Relaxed crystal structures

TaS5 (P21/m), relaxed in r2SCAN+D4:
{"group": "P2_1/m", "cell": {"a": 3.462, "b": 11.849, "c": 6.553, "beta": 105.27}, "sites": [["Ta", "2e", 0.2305, 0.25, 0.0845], ["S", "2e", 0.5846, 0.25, 0.8095], ["S", "4f", 0.1473, 0.0499, 0.9236], ["S", "4f", 0.1463, 0.6631, 0.6676]]}

Sc2TaS6 (P-31m), relaxed in r2SCAN+D4:
{"group": "P-31m", "cell": {"a": 6.252, "c": 5.653}, "sites": [["Ta", "1a", 0, 0, 0], ["Sc", "2c", "1/3", "2/3", 0], ["S", "6k", 0.3193, 0, 0.2494]]}

Al2TaS6 (P-31m), relaxed in r2SCAN+D4:
{"group": "P-31m", "cell": {"a": 5.986, "c": 5.635}, "sites": [["Ta", "1a", 0, 0, 0], ["Al", "2c", "1/3", "2/3", 0], ["S", "6k", 0.338, 0, 0.242]]}

Lu2TaS6 (P-31m), relaxed in r2SCAN+D4:
{"group": "P-31m", "cell": {"a": 6.46, "c": 5.685}, "sites": [["Ta", "1a", 0, 0, 0], ["Lu", "2c", "1/3", "2/3", 0], ["S", "6k", 0.3103, 0, 0.2492]]}

LiTa2S6 (P-31m), relaxed in r2SCAN+D4:
{"group": "P-31m", "cell": {"a": 6.067, "c": 5.65}, "sites": [["Li", "1a", 0, 0, 0], ["Ta", "2c", "1/3", "2/3", 0], ["S", "6k", 0.3506, 0, 0.2519]]}

ZnTa2S6 (P-31m), relaxed in r2SCAN+D4:
{"group": "P-31m", "cell": {"a": 6.056, "c": 5.823}, "sites": [["Zn", "1a", 0, 0, 0], ["Ta", "2c", "1/3", "2/3", 0], ["S", "6k", 0.3441, 0, 0.2446]]}

Cu2TaS4 (I-42m), relaxed in r2SCAN+D4:
{"group": "I-42m", "cell": {"a": 5.585, "c": 9.733}, "sites": [["Ta", "2a", 0, 0, 0], ["Cu", "4c", 0, 0.5, 0], ["S", "8i", 0.2472, 0.2472, 0.1228]]}

Sc2TaS6 (R-3), relaxed in r2SCAN+D4:
{"group": "R-3", "cell": {"a": 6.253, "c": 16.925}, "sites": [["Ta", "3a", 0, 0, 0], ["Sc", "6c", 0, 0, 0.3335], ["S", "18f", 0.3196, 0.0003, 0.0833]]}

Sc2TaS6 (R-3), relaxed in vdW-DF-cx:
{"group": "R-3", "cell": {"a": 6.172, "c": 16.682}, "sites": [["Ta", "3a", 0, 0, 0], ["Sc", "6c", 0, 0, 0.3336], ["S", "18f", 0.3209, 0.0006, 0.0861]]}

Sc2TaS6 (C2/m), relaxed in r2SCAN+D4:
{"group": "C2/m", "cell": {"a": 16.797, "b": 3.626, "c": 6.172, "beta": 96.58}, "sites": [["Ta", "2a", 0, 0, 0], ["Sc", "4i", 0.6659, 0, 0.5581], ["S", "4i", 0.0554, 0, 0.3884], ["S", "4i", 0.5884, 0, 0.9132], ["S", "4i", 0.2475, 0, 0.7396]]}

Sc2TaS6 (C2/m), relaxed in r2SCAN+D4:
{"group": "C2/m", "cell": {"a": 6.265, "b": 10.881, "c": 6.438, "beta": 116.11}, "sites": [["Ta", "2a", 0, 0, 0], ["Sc", "4g", 0, 0.333, 0], ["S", "4i", 0.789, 0, 0.2425], ["S", "8j", 0.2683, 0.1595, 0.2422]]}

Sc3Ta2S10 (C2/m), relaxed in r2SCAN+D4:
{"group": "C2/m", "cell": {"a": 6.239, "b": 17.941, "c": 5.7, "beta": 90.33}, "sites": [["Sc", "2a", 0, 0, 0], ["Sc", "4g", 0, 0.1992, 0], ["Ta", "4g", 0, 0.3963, 0], ["S", "4i", 0.3468, 0, 0.2433], ["S", "8j", 0.341, 0.195, 0.2509], ["S", "8j", 0.3198, 0.4002, 0.2479]]}

Sc3Ta2S10 (P-1), no spin, relaxed in r2SCAN+D4:
{"group": "P-1", "cell": {"a": 6.305, "b": 9.656, "c": 11.325, "alpha": 86.82, "beta": 89.8, "gamma": 69.78}, "sites": [["Sc", "2i", 0.1026, 0.3072, 0.2569], ["Sc", "2i", 0.901, 0.6907, 0.247], ["Sc", "2i", 0.2928, 0.8809, 0.2625], ["Ta", "2i", 0.6665, 0.0784, 0.2609], ["Ta", "2i", 0.5063, 0.4996, 0.2496], ["S", "2i", 0.448, 0.2837, 0.3772], ["S", "2i", 0.2465, 0.664, 0.3775], ["S", "2i", 0.6334, 0.8824, 0.3829], ["S", "2i", 0.8201, 0.4896, 0.3763], ["S", "2i", 0.0098, 0.0504, 0.4149], ["S", "2i", 0.7675, 0.2819, 0.1495], ["S", "2i", 0.5531, 0.6903, 0.125], ["S", "2i", 0.9441, 0.917, 0.1361], ["S", "2i", 0.3568, 0.0945, 0.1403], ["S", "2i", 0.1826, 0.4968, 0.127]]}

Sc3Ta2S10 (C2/m), relaxed in r2SCAN+D4:
{"group": "C2/m", "cell": {"a": 6.335, "b": 18.191, "c": 11.248, "beta": 93.02}, "sites": [["Sc", "4i", 0.5058, 0, 0.2678], ["Sc", "8j", 0.5351, 0.1968, 0.252], ["Ta", "8j", 0.538, 0.3888, 0.2546], ["S", "4i", 0.9227, 0, 0.412], ["S", "8j", 0.879, 0.1982, 0.3772], ["S", "8j", 0.8567, 0.3949, 0.3816], ["S", "4i", 0.1656, 0, 0.1465], ["S", "8j", 0.179, 0.195, 0.1247], ["S", "8j", 0.2044, 0.4078, 0.1437]]}

Sc3Ta2S10 (P-1), relaxed in r2SCAN+D4:
{"group": "P-1", "cell": {"a": 6.335, "b": 9.634, "c": 11.852, "alpha": 74.08, "beta": 93.59, "gamma": 70.79}, "sites": [["Sc", "2i", 0.4555, 0.0937, 0.269], ["Sc", "2i", 0.2823, 0.4949, 0.2514], ["Sc", "2i", 0.6756, 0.7072, 0.2517], ["Ta", "2i", 0.0946, 0.8765, 0.2545], ["Ta", "2i", 0.872, 0.3229, 0.2543], ["S", "2i", 0.9034, 0.0358, 0.4119], ["S", "2i", 0.6534, 0.4462, 0.377], ["S", "2i", 0.0497, 0.6532, 0.3772], ["S", "2i", 0.4355, 0.8373, 0.3818], ["S", "2i", 0.225, 0.259, 0.3815], ["S", "2i", 0.0878, 0.1433, 0.1471], ["S", "2i", 0.898, 0.5437, 0.1242], ["S", "2i", 0.2889, 0.7621, 0.1246], ["S", "2i", 0.7165, 0.96, 0.1441], ["S", "2i", 0.5326, 0.3289, 0.1441]]}
